Relaxed crystal structures

W4MnSi2 (C2/m), relaxed in r2SCAN:
{"group": "C2/m", "cell": {"a": 7.641, "b": 4.311, "c": 6.694, "beta": 114.35}, "sites": [["W", "4i", 0.1376, 0, 0.4184], ["W", "4i", 0.4133, 0, 0.2689], ["Mn", "2a", 0, 0, 0], ["Si", "4i", 0.2985, 0, 0.8444]]}

W4MnSi2 (Cmmm), relaxed in r2SCAN:
{"group": "Cmmm", "cell": {"a": 4.833, "b": 8.127, "c": 4.95}, "sites": [["W", "4k", 0, 0, 0.2507], ["W", "4j", 0, 0.3325, 0.5], ["Mn", "2b", 0.5, 0, 0], ["Si", "4e", 0.25, 0.25, 0]]}

W4MnSi2 (I4/mcm), relaxed in r2SCAN:
{"group": "I4/mcm", "cell": {"a": 12.782, "c": 4.818}, "sites": [["W", "16k", 0.0851, 0.1563, 0], ["W", "16k", 0.3001, 0.0606, 0], ["Mn", "8e", 0.25, 0.25, 0.25], ["Si", "8h", 0.3635, 0.8635, 0], ["Si", "4a", 0, 0, 0.25], ["Si", "4b", 0, 0.5, 0.25]]}

W4MnSi2 (Ima2), relaxed in r2SCAN:
{"group": "Ima2", "cell": {"a": 22.044, "b": 6.006, "c": 6.001}, "sites": [["W", "8c", 0.3337, 0.667, 0.168], ["W", "8c", 0.34, 0.3333, 0.8352], ["W", "8c", 0.4446, 0.8412, 0.3366], ["W", "8c", 0.4455, 0.1583, 0.656], ["Mn", "4b", 0.25, -0.0081, -0.0093], ["Mn", "4b", 0.25, 0.1562, 0.6383], ["Si", "4b", 0.25, 0.8847, 0.3652], ["Si", "4a", 0, 0, -0.0025], ["Si", "8c", 0.387, -0.0044, -0.003]]}

W4MnSi2 (I4/mcm), relaxed in r2SCAN:
{"group": "I4/mcm", "cell": {"a": 6.039, "c": 21.736}, "sites": [["W", "16l", 0.168, 0.668, 0.0864], ["W", "16l", 0.3406, 0.8406, 0.1954], ["Mn", "4c", 0, 0, 0], ["Mn", "4a", 0, 0, 0.25], ["Si", "8h", 0.3634, 0.8634, 0], ["Si", "8f", 0, 0, 0.139]]}

W4MnSi2 (C2/c), relaxed in r2SCAN:
{"group": "C2/c", "cell": {"a": 13.672, "b": 12.783, "c": 4.804, "beta": 110.6}, "sites": [["W", "8f", 0.0852, 0.1571, 0.0836], ["W", "8f", 0.8432, 0.0851, 0.8398], ["W", "8f", 0.295, 0.0646, 0.2947], ["W", "8f", 0.9355, 0.2952, 0.9371], ["Mn", "4d", 0.25, 0.25, 0.5], ["Mn", "4e", 0, 0.4988, 0.25], ["Si", "4c", 0.25, 0.25, 0], ["Si", "8f", 0.3746, 0.8746, 0.3717], ["Si", "4e", 0, 0.001, 0.25]]}

W4MnSi2 (C2), relaxed in r2SCAN:
{"group": "C2", "cell": {"a": 13.643, "b": 12.72, "c": 4.867, "beta": 111.33}, "sites": [["W", "4c", 0.0867, 0.157, 0.8339], ["W", "4c", 0.9168, 0.8408, 0.6683], ["W", "4c", 0.8431, 0.0844, 0.5913], ["W", "4c", 0.1586, 0.9165, 0.9126], ["Mn", "4c", 0.2953, 0.0631, 0.0433], ["W", "4c", 0.7057, 0.9342, 0.4588], ["W", "4c", 0.9372, 0.2949, 0.6892], ["W", "4c", 0.066, 0.7038, 0.8165], ["Mn", "4c", 0.249, 0.2493, 0.2491], ["W", "2a", 0, 0.5017, 0], ["W", "2b", 0, 0.502, 0.5], ["Si", "4c", 0.2502, 0.2483, 0.7533], ["Si", "4c", 0.3677, 0.8736, 0.1125], ["Si", "4c", 0.6324, 0.1294, 0.3939], ["Si", "2a", 0, 0.0009, 0], ["Si", "2b", 0, -0.0014, 0.5]]}

W4MnSi2 (P21/m), relaxed in r2SCAN:
{"group": "P2_1/m", "cell": {"a": 3.163, "b": 3.175, "c": 100.957, "beta": 90.28}, "sites": [["W", "2e", 0.1868, 0.25, 0.0991], ["W", "2e", 0.196, 0.25, 0.1536], ["W", "2e", 0.2047, 0.25, 0.2089], ["W", "2e", 0.2133, 0.25, 0.2641], ["W", "2e", 0.2219, 0.25, 0.3195], ["W", "2e", 0.2268, 0.25, 0.351], ["W", "2e", 0.2317, 0.25, 0.3823], ["W", "2e", 0.2366, 0.25, 0.4137], ["W", "2e", 0.2415, 0.25, 0.4451], ["W", "2e", 0.2463, 0.25, 0.4765], ["W", "2e", 0.2512, 0.25, 0.5078], ["W", "2e", 0.2561, 0.25, 0.5392], ["W", "2e", 0.261, 0.25, 0.5706], ["W", "2e", 0.2659, 0.25, 0.602], ["W", "2e", 0.2708, 0.25, 0.6334], ["W", "2e", 0.2756, 0.25, 0.6645], ["W", "2e", 0.2841, 0.25, 0.7193], ["W", "2e", 0.2927, 0.25, 0.7746], ["W", "2e", 0.3013, 0.25, 0.8298], ["W", "2e", 0.3098, 0.25, 0.8851], ["Mn", "2e", 0.2253, 0.25, 0.0459], ["Mn", "2e", 0.2497, 0.25, 0.9682], ["Mn", "2e", 0.2599, 0.25, 0.9934], ["Mn", "2e", 0.3012, 0.25, 0.94], ["Mn", "2e", 0.3087, 0.25, 0.915], ["Si", "2e", 0.1898, 0.25, 0.0727], ["Si", "2e", 0.1916, 0.25, 0.1275], ["Si", "2e", 0.2006, 0.25, 0.1826], ["Si", "2e", 0.2092, 0.25, 0.2379], ["Si", "2e", 0.2178, 0.25, 0.293], ["Si", "2e", 0.2484, 0.25, 0.0192], ["Si", "2e", 0.2801, 0.25, 0.6932], ["Si", "2e", 0.2886, 0.25, 0.7484], ["Si", "2e", 0.2972, 0.25, 0.8036], ["Si", "2e", 0.3059, 0.25, 0.8588]]}

W4MnSi2 (P21), relaxed in r2SCAN:
{"group": "P2_1", "cell": {"a": 4.497, "b": 4.502, "c": 39.581, "beta": 88.93}, "sites": [["Mn", "2a", 0.8899, 0.137, 0.0167], ["Si", "2a", 0.4023, 0.3521, 0.0183], ["Mn", "2a", 0.3978, 0.8674, 0.043], ["Si", "2a", 0.9069, 0.6532, 0.0395], ["Mn", "2a", 0.5891, 0.394, 0.0743], ["Si", "2a", 0.0636, 0.1406, 0.0758], ["Mn", "2a", 0.0878, 0.6054, 0.102], ["Si", "2a", 0.5627, 0.9593, 0.1061], ["W", "2a", 0.0545, 0.0485, 0.1409], ["W", "2a", 0.563, 0.5105, 0.1417], ["W", "2a", 0.0532, 0.5339, 0.1809], ["W", "2a", 0.5519, 0.0284, 0.1811], ["Si", "2a", 0.0472, 0.0306, 0.213], ["Si", "2a", 0.5471, 0.5308, 0.213], ["Si", "2a", 0.0414, 0.5302, 0.248], ["Si", "2a", 0.5415, 0.0306, 0.248], ["W", "2a", 0.0361, 0.0304, 0.28], ["W", "2a", 0.5361, 0.5305, 0.28], ["W", "2a", 0.0295, 0.5305, 0.3207], ["W", "2a", 0.5295, 0.0303, 0.3208], ["W", "2a", 0.0229, 0.0304, 0.3603], ["W", "2a", 0.5229, 0.5303, 0.3603], ["W", "2a", 0.0164, 0.5305, 0.3999], ["W", "2a", 0.5164, 0.0305, 0.3999], ["W", "2a", 0.0098, 0.0303, 0.4402], ["W", "2a", 0.5098, 0.5303, 0.4401], ["W", "2a", 0.0033, 0.5304, 0.4798], ["W", "2a", 0.5033, 0.0304, 0.4798]]}

W5Si2 (P4/nmm), no spin, relaxed in r2SCAN:
{"group": "P4/nmm", "origin": 2, "cell": {"a": 3.172, "c": 41.242}, "sites": [["W", "2c", 0.25, 0.25, 0.0203], ["Si", "2c", 0.25, 0.25, -0.0507], ["Si", "2c", 0.25, 0.25, 0.0844], ["W", "2c", 0.25, 0.25, -0.1148], ["W", "2c", 0.25, 0.25, 0.1556], ["Si", "2c", 0.25, 0.25, -0.1857], ["Si", "2c", 0.25, 0.25, 0.2194], ["W", "2c", 0.25, 0.25, -0.2503], ["W", "2c", 0.25, 0.25, 0.2895], ["W", "2c", 0.25, 0.25, -0.3275], ["W", "2c", 0.25, 0.25, 0.3655], ["W", "2c", 0.25, 0.25, -0.4041], ["W", "2c", 0.25, 0.25, 0.4423], ["W", "2c", 0.25, 0.25, -0.4809]]}

W4MnSi2 (Cmme), relaxed in r2SCAN:
{"group": "Cmme", "cell": {"a": 4.876, "b": 13.603, "c": 5.896}, "sites": [["W", "8m", 0, 0.0762, 0.146], ["W", "8m", 0, 0.1427, 0.6829], ["Mn", "4e", 0.25, 0.25, 0], ["Si", "4b", 0.25, 0, 0.5], ["Si", "4g", 0, 0.25, 0.3393]]}

Re4MnSi2 (Cmme), no spin, relaxed in r2SCAN:
{"group": "Cmme", "cell": {"a": 4.778, "b": 13.343, "c": 5.745}, "sites": [["Re", "8m", 0, 0.0738, 0.144], ["Re", "8m", 0, 0.1434, 0.6763], ["Mn", "4e", 0.25, 0.25, 0], ["Si", "4b", 0.25, 0, 0.5], ["Si", "4g", 0, 0.25, 0.3351]]}

Re4MnSi2 (C2/c), no spin, relaxed in r2SCAN:
{"group": "C2/c", "cell": {"a": 13.375, "b": 12.637, "c": 4.637, "beta": 110.17}, "sites": [["Re", "8f", 0.0835, 0.1552, 0.0837], ["Re", "8f", 0.8441, 0.0836, 0.8452], ["Re", "8f", 0.2973, 0.0617, 0.2953], ["Re", "8f", 0.939, 0.2974, 0.9376], ["Mn", "4d", 0.25, 0.25, 0.5], ["Mn", "4e", 0, 0.5091, 0.25], ["Si", "4c", 0.25, 0.25, 0], ["Si", "8f", 0.3744, 0.875, 0.3615], ["Si", "4e", 0, 0.0009, 0.25]]}
